Relaxed surfaces of Nd3Co2B2N3 (I4/mmm)

Miller indices refer to the conventional cell with roughly a = 3.6 Å, c = 20.1 Å. A slab's termination, or an adsorbate's site, needn't be the most stable one. Unless it was free, the lattice is the bulk crystal's, which may come from another functional.

A (001) slab (4 B, 4 Co, 6 N and 6 Nd atoms), relaxed in r2SCAN with the first 9 atoms held:
20
Lattice="3.6282 0 0 0 3.6282 0 0 0 33.0257" pbc="T T F"
Co 1.814 0 12.757
Co 0 1.814 12.757
B 1.814 1.814 13.777
Nd 0 0 15.173
N 1.814 1.814 15.272
N 0 0 17.754
Nd 1.814 1.814 17.754
N 1.814 1.814 20.236
Nd 0 0 20.335
Nd 0 0 7.822
N 1.814 1.814 7.91
N 0 0 10.216
Nd 1.814 1.814 10.354
B 0 0 11.728
B 1.814 1.814 21.732
Co 1.814 0 22.767
Co 0 1.814 22.767
B 0 0 23.805
Nd 1.814 1.814 25.156
N 0 0 25.291
